Relaxed crystal structures

Lu2SiCl2 (R-3m), relaxed in r2SCAN+rVV10:
{"group": "R-3m", "cell": {"a": 3.923, "c": 27.455}, "sites": [["Lu", "6c", 0, 0, 0.3903], ["Si", "3a", 0, 0, 0], ["Cl", "6c", 0, 0, 0.2195]]}

Ac2CCl2 (R-3m), relaxed in r2SCAN+rVV10:
{"group": "R-3m", "cell": {"a": 4.18, "c": 28.587}, "sites": [["Ac", "6c", 0, 0, 0.3868], ["C", "3a", 0, 0, 0], ["Cl", "6c", 0, 0, 0.2162]]}

Lu2CCl2 (P3m1), relaxed in r2SCAN+rVV10:
{"group": "P3m1", "cell": {"a": 3.544, "c": 9.181}, "sites": [["Lu", "1b", "1/3", "2/3", 0.1443], ["Lu", "1c", "2/3", "1/3", 0.8598], ["C", "1a", 0, 0, -0.001], ["Cl", "1a", 0, 0, 0.3409], ["Cl", "1b", "1/3", "2/3", 0.6713]]}
